Relaxed structures: P42/mnm MoO2(100) on C2/m As2Te3(100)

6 cells of MoO2(100) on 2 of As2Te3(100), with [001] along [010]; the film is strained by +2.0% and −0.9% in the plane and −1.5% along its normal. The learned potential PET-MAD placed the film on the substrate, for up to three pairs of terminations. DFT then relaxed up to 6 Å on each side of the interface, with the rest of the substrate held and the rest of the film rigid, and the same atoms of each slab alone.

The interface (32 As, 30 Mo, 60 O and 48 Te atoms), relaxed in r2SCAN+rVV10:
170
Lattice="8.0433 0 0 0 10.0225 0 0 0 56" pbc="T T F"
Te 2.009 5.13 6.745
Te 6.031 5.13 6.745
As -0.001 6.503 7.944
As 4.021 6.503 7.944
Te 4.013 1.828 8.158
Te 8.034 1.828 8.158
As 2.002 3.485 9.284
As 6.023 3.485 9.284
Te 2.004 8.779 9.592
Te 6.026 8.779 9.592
Te 4.019 5.363 10.309
Te 8.041 5.363 10.309
As 4.012 0.605 10.62
As 8.034 0.605 10.62
Te 2.004 2.265 11.739
Te 6.026 2.265 11.739
As 2.011 7.554 11.915
As 6.032 7.554 11.915
Te 0 8.959 13.122
Te 4.022 8.959 13.122
Te 0 4.615 14.113
Te 4.022 4.615 14.113
As 2.011 6.02 15.32
As 6.032 6.02 15.32
Te 2.011 1.298 15.496
Te 6.032 1.298 15.496
As 0 2.949 16.605
As 4.022 2.949 16.605
Te 0 8.182 16.875
Te 4.022 8.182 16.875
Te 2.011 4.8 17.663
Te 6.032 4.8 17.663
As 2.011 0.011 17.932
As 6.032 0.011 17.932
Te 0 1.662 19.042
Te 4.022 1.662 19.042
As 0 6.962 19.217
As 4.022 6.962 19.217
Te 2.011 8.367 20.424
Te 6.032 8.367 20.424
Te 2.011 4.023 21.416
Te 6.032 4.023 21.416
As 0 5.428 22.623
As 4.022 5.428 22.623
Te 0 0.706 22.799
Te 4.022 0.706 22.799
As 2.011 2.357 23.908
As 6.032 2.357 23.908
Te 2.011 7.59 24.178
Te 6.032 7.59 24.178
Te 0 4.208 24.965
Te 4.022 4.208 24.965
As 0 9.442 25.235
As 4.022 9.442 25.235
Te 2.011 1.07 26.344
Te 6.032 1.07 26.344
As 2.011 6.37 26.52
As 6.032 6.37 26.52
Te 0 7.775 27.727
Te 4.022 7.775 27.727
Te 0 3.431 28.719
Te 4.022 3.431 28.719
As 2.011 4.801 29.947
As 6.032 4.801 29.949
Te 2.01 0.129 30.073
Te 6.035 0.126 30.083
As 0.007 1.72 31.237
As 4.016 1.721 31.239
Te 0 7.028 31.516
Te 4.022 7.025 31.507
Te 2.012 3.582 32.285
Te 6.032 3.585 32.289
As 2.014 8.87 32.558
As 6.031 8.88 32.566
Te 0.006 0.5 33.674
Te 4.017 0.505 33.674
As 4.025 5.793 33.84
As 8.037 5.801 33.85
Te 6.022 7.245 34.981
Te 2.018 7.266 34.972
O 1.909 4.564 36.633
O 4.583 4.614 36.637
O 7.28 4.602 36.635
O 4.574 9.687 36.654
O 7.291 9.712 36.66
O 1.907 9.887 36.726
Mo 0.571 4.365 38.013
Mo 3.247 4.368 38.013
Mo 5.932 4.379 38.009
Mo 0.555 9.442 38.037
Mo 3.265 9.435 38.033
Mo 5.931 9.394 38.014
O 1.91 3.139 38.812
O 4.594 3.15 38.801
O 7.268 3.149 38.804
O 1.909 8.193 38.779
O 4.593 8.164 38.792
O 7.27 8.167 38.791
O 0.562 0.774 39.24
O 3.258 0.77 39.237
O 5.93 0.76 39.212
O 0.572 5.785 39.163
O 3.246 5.784 39.165
O 5.932 5.778 39.177
Mo 1.912 1.864 40.409
Mo 4.605 1.859 40.398
Mo 7.254 1.86 40.4
Mo 1.909 6.87 40.372
Mo 4.587 6.867 40.376
Mo 7.276 6.867 40.376
O 0.565 2.98 41.403
O 3.255 2.981 41.403
O 5.93 2.983 41.408
O 0.571 7.991 41.386
O 3.248 7.991 41.386
O 5.931 7.987 41.387
O 1.91 0.475 41.694
O 4.593 0.471 41.694
O 7.269 0.472 41.694
O 1.909 5.478 41.67
O 4.589 5.479 41.674
O 7.273 5.478 41.673
Mo 0.569 4.387 42.773
Mo 3.25 4.387 42.773
Mo 5.931 4.387 42.773
Mo 0.569 9.398 42.773
Mo 3.25 9.398 42.773
Mo 5.931 9.398 42.773
O 1.909 3.343 43.903
O 4.59 3.343 43.903
O 7.271 3.343 43.903
O 1.909 8.354 43.903
O 4.59 8.354 43.903
O 7.271 8.354 43.903
O 0.569 0.829 44.114
O 3.25 0.829 44.114
O 5.931 0.829 44.114
O 0.569 5.841 44.114
O 3.25 5.841 44.114
O 5.931 5.841 44.114
Mo 1.908 1.9 45.156
Mo 4.59 1.9 45.156
Mo 7.271 1.9 45.156
Mo 1.908 6.911 45.156
Mo 4.59 6.911 45.156
Mo 7.271 6.911 45.156
O 0.57 2.922 46.367
O 3.251 2.922 46.367
O 5.932 2.922 46.367
O 0.57 7.934 46.367
O 3.251 7.934 46.367
O 5.932 7.934 46.367
O 1.907 0.489 46.638
O 4.588 0.489 46.638
O 7.269 0.489 46.638
O 1.907 5.5 46.638
O 4.588 5.5 46.638
O 7.269 5.5 46.638
Mo 0.568 4.357 47.543
Mo 3.249 4.357 47.543
Mo 5.93 4.357 47.543
Mo 0.568 9.369 47.543
Mo 3.249 9.369 47.543
Mo 5.93 9.369 47.543
O 1.907 4.255 48.9
O 4.588 4.255 48.9
O 7.269 4.255 48.9
O 1.907 9.266 48.9
O 4.588 9.266 48.9
O 7.269 9.266 48.9

The strained slab of P42/mnm MoO2(100) alone (30 Mo and 60 O atoms), relaxed in r2SCAN+rVV10:
90
Lattice="8.0433 0 0 0 10.0225 0 0 0 25.6" pbc="T T F"
O 1.911 4.705 6.687
O 4.592 4.702 6.682
O 7.272 4.704 6.685
O 1.911 9.714 6.684
O 4.591 9.714 6.684
O 7.273 9.715 6.686
Mo 0.569 4.452 8.041
Mo 3.254 4.452 8.041
Mo 5.931 4.452 8.041
Mo 0.571 9.463 8.041
Mo 3.251 9.463 8.041
Mo 5.932 9.463 8.041
O 1.911 3.228 8.837
O 4.592 3.224 8.837
O 7.273 3.227 8.837
O 1.911 8.237 8.837
O 4.592 8.237 8.837
O 7.273 8.238 8.837
O 0.571 0.851 9.202
O 3.251 0.85 9.202
O 5.933 0.85 9.202
O 0.57 5.862 9.202
O 3.252 5.862 9.202
O 5.932 5.862 9.202
Mo 1.911 1.906 10.409
Mo 4.592 1.906 10.41
Mo 7.273 1.906 10.41
Mo 1.911 6.917 10.41
Mo 4.592 6.917 10.41
Mo 7.273 6.917 10.41
O 0.57 3.023 11.424
O 3.251 3.022 11.425
O 5.933 3.022 11.425
O 0.57 8.034 11.425
O 3.251 8.034 11.425
O 5.933 8.034 11.425
O 1.911 0.508 11.695
O 4.592 0.508 11.696
O 7.273 0.508 11.696
O 1.911 5.519 11.696
O 4.592 5.519 11.696
O 7.273 5.519 11.696
Mo 0.57 4.433 12.794
Mo 3.251 4.433 12.794
Mo 5.933 4.433 12.794
Mo 0.57 9.444 12.794
Mo 3.251 9.444 12.794
Mo 5.933 9.444 12.794
O 1.911 3.389 13.924
O 4.592 3.389 13.924
O 7.273 3.389 13.924
O 1.911 8.4 13.924
O 4.592 8.4 13.924
O 7.273 8.4 13.924
O 0.571 0.875 14.134
O 3.252 0.875 14.134
O 5.933 0.875 14.134
O 0.571 5.887 14.134
O 3.252 5.887 14.134
O 5.933 5.887 14.134
Mo 1.91 1.946 15.176
Mo 4.591 1.946 15.176
Mo 7.272 1.946 15.176
Mo 1.91 6.957 15.176
Mo 4.591 6.957 15.176
Mo 7.272 6.957 15.176
O 0.571 2.969 16.388
O 3.253 2.969 16.388
O 5.934 2.969 16.388
O 0.571 7.98 16.388
O 3.253 7.98 16.388
O 5.934 7.98 16.388
O 1.908 0.535 16.659
O 4.589 0.535 16.659
O 7.27 0.535 16.659
O 1.908 5.546 16.659
O 4.589 5.546 16.659
O 7.27 5.546 16.659
Mo 0.569 4.403 17.564
Mo 3.251 4.403 17.564
Mo 5.932 4.403 17.564
Mo 0.569 9.415 17.564
Mo 3.251 9.415 17.564
Mo 5.932 9.415 17.564
O 1.908 4.301 18.921
O 4.589 4.301 18.921
O 7.27 4.301 18.921
O 1.908 9.312 18.921
O 4.589 9.312 18.921
O 7.27 9.312 18.921
